Relaxed structures from a DFT study of AlCl3 adsorbed on graphite(0001)

They can include metastable forms and reference structures, such as a clean host or a free molecule. Learned potentials proposed many of the starting structures, and made any amorphous part.

A slab (C150), relaxed in r2SCAN+rVV10 with the first 100 atoms held:
150
Lattice="12.2736 0 0 -6.1368 10.6293 0 0 0 24" pbc="T T F"
C 0 0 5
C 2.455 0 5
C 4.909 0 5
C 7.364 0 5
C 9.819 0 5
C 0 1.417 5
C 2.455 1.417 5
C 4.909 1.417 5
C 7.364 1.417 5
C 9.819 1.417 5
C -1.227 2.126 5
C 1.227 2.126 5
C 3.682 2.126 5
C 6.137 2.126 5
C 8.591 2.126 5
C -1.227 3.543 5
C 1.227 3.543 5
C 3.682 3.543 5
C 6.137 3.543 5
C 8.591 3.543 5
C -2.455 4.252 5
C 0 4.252 5
C 2.455 4.252 5
C 4.909 4.252 5
C 7.364 4.252 5
C -2.455 5.669 5
C 0 5.669 5
C 2.455 5.669 5
C 4.909 5.669 5
C 7.364 5.669 5
C -3.682 6.378 5
C -1.227 6.378 5
C 1.227 6.378 5
C 3.682 6.378 5
C 6.137 6.378 5
C -3.682 7.795 5
C -1.227 7.795 5
C 1.227 7.795 5
C 3.682 7.795 5
C 6.137 7.795 5
C -4.909 8.503 5
C -2.455 8.503 5
C 0 8.503 5
C 2.455 8.503 5
C 4.909 8.503 5
C -4.909 9.921 5
C -2.455 9.921 5
C 0 9.921 5
C 2.455 9.921 5
C 4.909 9.921 5
C 0 0 8.342
C 2.455 0 8.342
C 4.909 0 8.342
C 7.364 0 8.342
C 9.819 0 8.342
C 1.227 0.709 8.342
C 3.682 0.709 8.342
C 6.137 0.709 8.342
C 8.591 0.709 8.342
C 11.046 0.709 8.342
C -1.227 2.126 8.342
C 1.227 2.126 8.342
C 3.682 2.126 8.342
C 6.137 2.126 8.342
C 8.591 2.126 8.342
C 0 2.834 8.342
C 2.455 2.834 8.342
C 4.909 2.834 8.342
C 7.364 2.834 8.342
C 9.819 2.834 8.342
C -2.455 4.252 8.342
C 0 4.252 8.342
C 2.455 4.252 8.342
C 4.909 4.252 8.342
C 7.364 4.252 8.342
C -1.227 4.96 8.342
C 1.227 4.96 8.342
C 3.682 4.96 8.342
C 6.137 4.96 8.342
C 8.591 4.96 8.342
C -3.682 6.378 8.342
C -1.227 6.378 8.342
C 1.227 6.378 8.342
C 3.682 6.378 8.342
C 6.137 6.378 8.342
C -2.455 7.086 8.342
C 0 7.086 8.342
C 2.455 7.086 8.342
C 4.909 7.086 8.342
C 7.364 7.086 8.342
C -4.909 8.503 8.342
C -2.455 8.503 8.342
C 0 8.503 8.342
C 2.455 8.503 8.342
C 4.909 8.503 8.342
C -3.682 9.212 8.342
C -1.227 9.212 8.342
C 1.227 9.212 8.342
C 3.682 9.212 8.342
C 6.137 9.212 8.342
C 0.02 1.416 11.708
C 2.475 1.416 11.708
C 4.93 1.416 11.708
C 7.384 1.416 11.708
C 9.839 1.416 11.708
C -1.207 2.124 11.708
C 1.248 2.124 11.708
C 3.702 2.124 11.708
C 6.157 2.124 11.708
C 8.612 2.124 11.708
C -1.207 3.542 11.708
C 1.248 3.542 11.708
C 3.702 3.542 11.708
C 6.157 3.542 11.708
C 8.612 3.542 11.708
C -2.435 4.25 11.708
C 0.02 4.25 11.708
C 2.475 4.25 11.708
C 4.93 4.25 11.708
C 7.384 4.25 11.708
C -2.434 5.668 11.708
C 0.02 5.668 11.708
C 2.475 5.668 11.708
C 4.93 5.668 11.708
C 7.384 5.668 11.708
C -3.662 6.376 11.708
C -1.207 6.376 11.708
C 1.248 6.376 11.708
C 3.702 6.376 11.708
C 6.157 6.376 11.708
C -3.662 7.793 11.708
C -1.207 7.793 11.708
C 1.248 7.793 11.708
C 3.702 7.793 11.708
C 6.157 7.793 11.708
C -4.889 8.502 11.708
C -2.435 8.502 11.708
C 0.02 8.502 11.708
C 2.475 8.502 11.708
C 4.93 8.502 11.708
C -4.889 9.919 11.708
C -2.435 9.919 11.708
C 0.02 9.919 11.708
C 2.475 9.919 11.708
C 4.93 9.919 11.708
C -6.117 10.628 11.708
C -3.662 10.628 11.708
C -1.207 10.628 11.708
C 1.248 10.628 11.708
C 3.702 10.628 11.708

A slab (AlC150Cl3), relaxed in r2SCAN+rVV10 with the first 100 atoms held:
154
Lattice="12.2736 0 0 -6.1368 10.6293 0 0 0 28" pbc="T T F"
C 0 0 5
C 2.455 0 5
C 4.909 0 5
C 7.364 0 5
C 9.819 0 5
C 0 1.417 5
C 2.455 1.417 5
C 4.909 1.417 5
C 7.364 1.417 5
C 9.819 1.417 5
C -1.227 2.126 5
C 1.227 2.126 5
C 3.682 2.126 5
C 6.137 2.126 5
C 8.591 2.126 5
C -1.227 3.543 5
C 1.227 3.543 5
C 3.682 3.543 5
C 6.137 3.543 5
C 8.591 3.543 5
C -2.455 4.252 5
C 0 4.252 5
C 2.455 4.252 5
C 4.909 4.252 5
C 7.364 4.252 5
C -2.455 5.669 5
C 0 5.669 5
C 2.455 5.669 5
C 4.909 5.669 5
C 7.364 5.669 5
C -3.682 6.378 5
C -1.227 6.378 5
C 1.227 6.378 5
C 3.682 6.378 5
C 6.137 6.378 5
C -3.682 7.795 5
C -1.227 7.795 5
C 1.227 7.795 5
C 3.682 7.795 5
C 6.137 7.795 5
C -4.909 8.503 5
C -2.455 8.503 5
C 0 8.503 5
C 2.455 8.503 5
C 4.909 8.503 5
C -4.909 9.921 5
C -2.455 9.921 5
C 0 9.921 5
C 2.455 9.921 5
C 4.909 9.921 5
C 0 0 8.342
C 2.455 0 8.342
C 4.909 0 8.342
C 7.364 0 8.342
C 9.819 0 8.342
C 1.227 0.709 8.342
C 3.682 0.709 8.342
C 6.137 0.709 8.342
C 8.591 0.709 8.342
C 11.046 0.709 8.342
C -1.227 2.126 8.342
C 1.227 2.126 8.342
C 3.682 2.126 8.342
C 6.137 2.126 8.342
C 8.591 2.126 8.342
C 0 2.834 8.342
C 2.455 2.834 8.342
C 4.909 2.834 8.342
C 7.364 2.834 8.342
C 9.819 2.834 8.342
C -2.455 4.252 8.342
C 0 4.252 8.342
C 2.455 4.252 8.342
C 4.909 4.252 8.342
C 7.364 4.252 8.342
C -1.227 4.96 8.342
C 1.227 4.96 8.342
C 3.682 4.96 8.342
C 6.137 4.96 8.342
C 8.591 4.96 8.342
C -3.682 6.378 8.342
C -1.227 6.378 8.342
C 1.227 6.378 8.342
C 3.682 6.378 8.342
C 6.137 6.378 8.342
C -2.455 7.086 8.342
C 0 7.086 8.342
C 2.455 7.086 8.342
C 4.909 7.086 8.342
C 7.364 7.086 8.342
C -4.909 8.503 8.342
C -2.455 8.503 8.342
C 0 8.503 8.342
C 2.455 8.503 8.342
C 4.909 8.503 8.342
C -3.682 9.212 8.342
C -1.227 9.212 8.342
C 1.227 9.212 8.342
C 3.682 9.212 8.342
C 6.137 9.212 8.342
C 0.031 1.359 11.728
C 2.486 1.354 11.696
C 4.94 1.353 11.704
C 7.395 1.353 11.704
C 9.849 1.354 11.698
C 1.26 2.064 11.704
C 3.713 2.062 11.699
C 6.167 2.062 11.706
C 8.623 2.062 11.7
C 11.075 2.064 11.704
C -1.197 3.48 11.703
C 1.258 3.48 11.703
C 3.713 3.479 11.704
C 6.167 3.479 11.706
C 8.622 3.479 11.704
C 0.031 4.188 11.707
C 2.486 4.188 11.704
C 4.94 4.188 11.706
C 7.395 4.188 11.706
C 9.849 4.188 11.704
C -2.424 5.605 11.707
C 0.031 5.605 11.711
C 2.485 5.605 11.708
C 4.94 5.605 11.706
C 7.395 5.605 11.706
C -1.197 6.314 11.711
C 1.258 6.314 11.711
C 3.713 6.313 11.707
C 6.168 6.314 11.703
C 8.622 6.313 11.706
C -3.651 7.73 11.707
C -1.197 7.731 11.711
C 1.258 7.731 11.712
C 3.712 7.73 11.707
C 6.167 7.73 11.702
C -2.424 8.439 11.709
C 0.031 8.44 11.711
C 2.485 8.439 11.71
C 4.939 8.437 11.709
C 7.396 8.437 11.709
C -4.874 9.854 11.73
C -2.423 9.857 11.705
C 0.031 9.857 11.707
C 2.484 9.857 11.706
C 4.935 9.854 11.731
C -3.649 10.566 11.706
C -1.196 10.566 11.704
C 1.258 10.565 11.705
C 3.71 10.566 11.707
C 6.168 10.566 11.764
Al -6.092 10.589 14.699
Cl 1.836 0.985 14.95
Cl 10.537 1.002 14.954
Cl 6.168 8.526 14.961

A slab (C150), relaxed in r2SCAN+rVV10 with the first 100 atoms held:
150
Lattice="12.2736 0 0 -6.1368 10.6293 0 0 0 24" pbc="T T F"
C 0 0 5
C 2.455 0 5
C 4.909 0 5
C 7.364 0 5
C 9.819 0 5
C 0 1.417 5
C 2.455 1.417 5
C 4.909 1.417 5
C 7.364 1.417 5
C 9.819 1.417 5
C -1.227 2.126 5
C 1.227 2.126 5
C 3.682 2.126 5
C 6.137 2.126 5
C 8.591 2.126 5
C -1.227 3.543 5
C 1.227 3.543 5
C 3.682 3.543 5
C 6.137 3.543 5
C 8.591 3.543 5
C -2.455 4.252 5
C 0 4.252 5
C 2.455 4.252 5
C 4.909 4.252 5
C 7.364 4.252 5
C -2.455 5.669 5
C 0 5.669 5
C 2.455 5.669 5
C 4.909 5.669 5
C 7.364 5.669 5
C -3.682 6.378 5
C -1.227 6.378 5
C 1.227 6.378 5
C 3.682 6.378 5
C 6.137 6.378 5
C -3.682 7.795 5
C -1.227 7.795 5
C 1.227 7.795 5
C 3.682 7.795 5
C 6.137 7.795 5
C -4.909 8.503 5
C -2.455 8.503 5
C 0 8.503 5
C 2.455 8.503 5
C 4.909 8.503 5
C -4.909 9.921 5
C -2.455 9.921 5
C 0 9.921 5
C 2.455 9.921 5
C 4.909 9.921 5
C 0 0 8.342
C 2.455 0 8.342
C 4.909 0 8.342
C 7.364 0 8.342
C 9.819 0 8.342
C 1.227 0.709 8.342
C 3.682 0.709 8.342
C 6.137 0.709 8.342
C 8.591 0.709 8.342
C 11.046 0.709 8.342
C -1.227 2.126 8.342
C 1.227 2.126 8.342
C 3.682 2.126 8.342
C 6.137 2.126 8.342
C 8.591 2.126 8.342
C 0 2.834 8.342
C 2.455 2.834 8.342
C 4.909 2.834 8.342
C 7.364 2.834 8.342
C 9.819 2.834 8.342
C -2.455 4.252 8.342
C 0 4.252 8.342
C 2.455 4.252 8.342
C 4.909 4.252 8.342
C 7.364 4.252 8.342
C -1.227 4.96 8.342
C 1.227 4.96 8.342
C 3.682 4.96 8.342
C 6.137 4.96 8.342
C 8.591 4.96 8.342
C -3.682 6.378 8.342
C -1.227 6.378 8.342
C 1.227 6.378 8.342
C 3.682 6.378 8.342
C 6.137 6.378 8.342
C -2.455 7.086 8.342
C 0 7.086 8.342
C 2.455 7.086 8.342
C 4.909 7.086 8.342
C 7.364 7.086 8.342
C -4.909 8.503 8.342
C -2.455 8.503 8.342
C 0 8.503 8.342
C 2.455 8.503 8.342
C 4.909 8.503 8.342
C -3.682 9.212 8.342
C -1.227 9.212 8.342
C 1.227 9.212 8.342
C 3.682 9.212 8.342
C 6.137 9.212 8.342
C 0.11 1.303 11.702
C 2.565 1.304 11.702
C 5.02 1.303 11.703
C 7.474 1.303 11.703
C 9.929 1.304 11.702
C -1.117 2.012 11.702
C 1.337 2.012 11.702
C 3.792 2.012 11.702
C 6.247 2.012 11.703
C 8.702 2.012 11.702
C -1.117 3.429 11.703
C 1.337 3.429 11.703
C 3.792 3.429 11.703
C 6.247 3.429 11.703
C 8.702 3.429 11.703
C -2.345 4.138 11.703
C 0.11 4.138 11.702
C 2.565 4.138 11.702
C 5.02 4.138 11.703
C 7.474 4.138 11.703
C -2.345 5.555 11.703
C 0.11 5.555 11.703
C 2.565 5.555 11.703
C 5.019 5.555 11.703
C 7.474 5.555 11.703
C -3.572 6.264 11.702
C -1.117 6.264 11.703
C 1.337 6.264 11.703
C 3.792 6.264 11.702
C 6.247 6.264 11.702
C -3.572 7.681 11.702
C -1.117 7.681 11.703
C 1.337 7.681 11.703
C 3.792 7.681 11.702
C 6.247 7.681 11.702
C -4.799 8.39 11.702
C -2.345 8.39 11.702
C 0.11 8.39 11.703
C 2.565 8.39 11.702
C 5.019 8.39 11.702
C -4.8 9.807 11.702
C -2.345 9.807 11.702
C 0.11 9.807 11.703
C 2.565 9.807 11.702
C 5.02 9.807 11.702
C -6.027 10.515 11.702
C -3.572 10.515 11.702
C -1.117 10.515 11.702
C 1.337 10.515 11.702
C 3.792 10.515 11.702
